Relaxed surfaces of SnCr2O6 (P42/mnm)

Miller indices refer to the conventional cell with roughly a = 4.5 Å, c = 9.1 Å. A slab's termination, or an adsorbate's site, needn't be the most stable one. Unless it was free, the lattice is the bulk crystal's, which may come from another functional.

A (101) slab (12 Cr, 36 O and 6 Sn atoms, net moment 24 μB), relaxed in r2SCAN:
54
Lattice="4.5237 0 0 0 10.1256 0 0 0 25.4443" pbc="T T F"
O 0.477 6.168 6.269
O 1.804 1.697 6.913
O 3.6 3.866 7.063
O 3.319 8.967 7.165
Cr 4.487 5.225 7.416
Cr 2.332 0.214 7.618
O 1.331 4.762 8.427
Sn 2.341 2.956 8.492
O 3.545 6.289 8.521
O 0.995 9.821 8.592
O 3.354 1.197 8.744
Sn 4.373 8.105 8.682
O 0.924 2.346 9.841
O 1.401 7.406 9.755
O 3.24 4.013 10.003
Cr 2.23 5.667 9.98
Cr 0.06 0.656 10.091
O 3.563 9.121 10.167
O 0.935 5.027 11.125
O 1.341 10.093 11.204
Cr 0.027 3.344 11.273
O 3.107 6.683 11.332
Cr 2.233 8.389 11.338
O 3.711 1.638 11.408
O 1.355 2.796 12.565
O 0.894 7.839 12.565
Sn 2.255 0.984 12.705
O 3.601 4.229 12.747
Sn 0.004 6.028 12.657
O 3.159 9.284 12.808
O 0.862 0.285 14.037
Cr 2.309 3.674 13.992
O 1.392 5.35 14.012
Cr 4.473 8.721 14.012
O 3.208 1.988 14.196
O 3.581 7.031 14.176
O 1.013 2.942 15.233
O 1.255 8 15.231
Cr 2.297 6.379 15.339
Cr 4.49 1.319 15.358
O 3.117 4.659 15.573
O 3.672 9.716 15.593
Sn 0.156 4.033 16.615
Sn 2.101 9.093 16.621
O 1.302 0.775 16.873
O 3.591 2.288 16.896
O 0.962 5.837 16.86
O 3.194 7.342 16.883
Cr 2.208 1.925 17.949
Cr 0.049 6.977 17.938
O 1.26 3.31 18.191
O 0.998 8.362 18.19
O 2.699 1.095 19.177
O 4.08 6.137 19.159

A (110) slab (16 Cr, 48 O and 8 Sn atoms, net moment 32 μB), relaxed in r2SCAN:
72
Lattice="6.3974 0 0 0 9.059 0 0 0 26.4887" pbc="T T F"
O 0 2.867 7.143
O 0 6.192 7.143
O 0 0 7.233
Cr 0 1.52 8.207
Cr 0 7.539 8.207
O 1.96 1.589 8.251
O 4.437 1.589 8.251
O 2.033 4.529 8.343
O 4.365 4.529 8.343
O 1.96 7.47 8.251
O 4.437 7.47 8.251
Sn 0 4.529 8.396
Sn 3.199 0 8.528
Cr 3.199 3.028 8.619
Cr 3.199 6.031 8.619
O 0 0 9.515
O 0 2.908 9.678
O 0 6.15 9.678
O 3.199 2.963 10.38
O 3.199 6.096 10.38
O 3.199 0 10.501
Sn 0 0 11.529
O 1.311 1.578 11.615
O 5.087 1.578 11.615
Cr 0 3.007 11.555
O 1.187 4.529 11.589
O 5.21 4.529 11.589
Cr 0 6.052 11.555
O 1.311 7.481 11.615
O 5.087 7.481 11.615
Cr 3.199 1.491 11.722
Cr 3.199 7.568 11.722
Sn 3.199 4.529 11.778
O 3.199 0 12.889
O 3.199 2.923 12.997
O 3.199 6.136 12.997
O 0 2.923 13.491
O 0 6.136 13.491
O 0 0 13.599
Sn 0 4.529 14.711
Cr 0 1.491 14.767
Cr 0 7.568 14.767
O 1.888 1.578 14.873
O 4.509 1.578 14.873
Cr 3.199 3.007 14.934
O 2.011 4.529 14.9
O 4.386 4.529 14.9
Cr 3.199 6.052 14.934
O 1.888 7.481 14.873
O 4.509 7.481 14.873
Sn 3.199 0 14.96
O 0 0 15.988
O 0 2.963 16.109
O 0 6.096 16.109
O 3.199 2.908 16.811
O 3.199 6.15 16.811
O 3.199 0 16.973
Cr 0 3.028 17.87
Cr 0 6.031 17.87
Sn 0 0 17.961
O 1.166 4.529 18.146
Sn 3.199 4.529 18.092
O 5.231 4.529 18.146
O 1.239 1.589 18.238
O 5.159 1.589 18.238
O 1.239 7.47 18.238
O 5.159 7.47 18.238
Cr 3.199 1.52 18.282
Cr 3.199 7.539 18.282
O 3.199 0 19.256
O 3.199 2.867 19.346
O 3.199 6.192 19.346

A (100) slab (12 Cr, 36 O and 6 Sn atoms, net moment 24 μB), relaxed in r2SCAN:
54
Lattice="4.5237 0 0 0 9.059 0 0 0 27.4365" pbc="T T F"
O 0.548 1.733 7.047
O 0.548 7.326 7.047
O 0.828 4.529 7.245
Sn 4.479 0 8.087
Cr 0.179 3.074 8.104
Cr 0.179 5.985 8.104
O 3.537 4.529 8.655
O 3.497 1.613 8.869
O 3.497 7.446 8.869
O 1.416 0 9.435
O 1.331 2.981 9.407
O 1.331 6.078 9.407
Cr 2.286 1.486 10.335
Cr 2.286 7.573 10.335
Sn 2.389 4.529 10.358
O 3.165 0 11.1
O 3.263 2.924 11.183
O 3.263 6.135 11.183
O 0.974 1.571 11.679
O 0.903 4.529 11.725
O 0.974 7.488 11.679
Sn 0.037 0 12.605
Cr 0.064 3.017 12.587
Cr 0.064 6.042 12.587
O 3.724 4.529 13.386
O 3.631 1.585 13.488
O 3.631 7.474 13.488
O 1.37 2.944 13.948
O 1.37 6.114 13.948
O 1.462 0 14.051
Cr 2.326 1.513 14.85
Sn 2.299 4.529 14.832
Cr 2.326 7.546 14.85
O 3.164 0 15.711
O 3.235 2.958 15.758
O 3.235 6.101 15.758
O 1.001 1.606 16.254
O 0.903 4.529 16.336
O 1.001 7.453 16.254
Sn 0.127 0 17.079
Cr 0.024 3.044 17.101
Cr 0.024 6.015 17.101
O 3.593 1.549 18.03
O 3.678 4.529 18.002
O 3.593 7.51 18.03
O 1.235 2.917 18.568
O 1.235 6.142 18.568
O 1.275 0 18.782
Cr 2.441 1.456 19.332
Sn 2.217 4.529 19.35
Cr 2.441 7.603 19.332
O 3.09 0 20.191
O 2.81 2.796 20.39
O 2.81 6.263 20.39

A (210) slab (24 Cr, 72 O and 12 Sn atoms, net moment 48 μB), relaxed in r2SCAN with the first 44 atoms held:
108
Lattice="9.059 0 0 0 10.1152 0 0 0 27.0591" pbc="T T F"
O 4.529 2.93 11.227
O 2.943 7.494 11.371
O 6.116 7.494 11.371
O 0 7.453 11.495
Sn 0 4.046 11.599
Cr 3.021 4.046 11.599
Cr 6.038 4.046 11.599
O 0 0.639 11.704
O 2.943 0.598 11.827
O 6.116 0.598 11.827
O 4.529 5.162 11.971
O 1.586 5.285 12.012
O 7.473 5.285 12.012
Cr 1.509 7.081 12.611
Sn 4.529 7.081 12.611
Cr 7.55 7.081 12.611
O 1.586 8.876 13.209
O 7.473 8.876 13.209
O 4.529 8.999 13.25
O 2.943 3.448 13.394
O 6.116 3.448 13.394
O 0 3.407 13.518
Sn 0 0 13.622
Cr 3.021 0 13.622
Cr 6.038 0 13.622
O 0 6.709 13.727
O 2.943 6.668 13.85
O 6.116 6.668 13.85
O 4.529 1.116 13.994
O 1.586 1.239 14.035
O 7.473 1.239 14.035
Cr 1.509 3.035 14.634
Sn 4.529 3.035 14.634
Cr 7.55 3.035 14.634
O 1.586 4.83 15.232
O 7.473 4.83 15.232
O 4.529 4.953 15.273
O 2.943 9.517 15.418
O 6.116 9.517 15.418
O 0 9.476 15.541
Sn 0 6.069 15.645
Cr 3.021 6.069 15.645
Cr 6.038 6.069 15.645
O 0 2.663 15.75
O 1.742 1.129 6.853
O 7.317 1.129 6.853
O 4.529 0.928 7.189
O 2.847 5.522 7.419
O 6.212 5.522 7.419
Sn 0 2.063 7.544
O 0 5.454 7.46
O 4.529 3.214 7.603
Cr 3.086 1.916 7.66
Cr 5.973 1.916 7.66
O 1.575 3.318 7.848
O 7.484 3.318 7.848
Cr 1.503 5.097 8.374
Cr 7.556 5.097 8.374
Sn 4.529 5.054 8.569
O 1.592 7.036 8.976
O 7.467 7.036 8.976
O 4.529 7.023 9.105
O 2.987 1.443 9.339
O 6.072 1.443 9.339
O 0 1.374 9.403
Sn 0 8.098 9.625
O 0 4.823 9.684
Cr 3.02 8.066 9.686
Cr 6.039 8.066 9.686
O 2.931 4.648 9.787
O 6.128 4.648 9.787
O 1.594 9.365 9.831
O 7.465 9.365 9.831
O 4.529 9.244 9.861
Cr 1.488 1.041 10.601
Cr 7.571 1.041 10.601
Sn 4.529 0.99 10.672
O 1.581 2.823 11.177
O 7.478 2.823 11.177
O 2.955 2.636 15.893
O 6.104 2.636 15.893
O 1.568 7.284 16.049
O 7.491 7.284 16.049
O 4.529 7.169 16.082
Sn 4.529 9.103 16.647
Cr 1.512 8.973 16.762
Cr 7.547 8.973 16.762
O 4.529 0.858 17.448
O 2.913 5.444 17.421
O 6.146 5.444 17.421
O 1.607 0.761 17.471
O 7.452 0.761 17.471
Sn 0 1.918 17.572
Cr 3.045 2.034 17.597
Cr 6.014 2.034 17.597
O 0 5.535 17.663
O 0 8.737 17.726
O 2.843 8.681 17.817
O 6.216 8.681 17.817
O 1.539 3.117 18.324
O 4.529 3.102 18.284
O 7.52 3.117 18.324
Sn 4.529 5.083 18.616
Cr 1.444 4.865 18.771
Cr 7.615 4.865 18.771
O 0 4.743 19.845
O 2.809 5.16 19.81
O 6.25 5.16 19.81
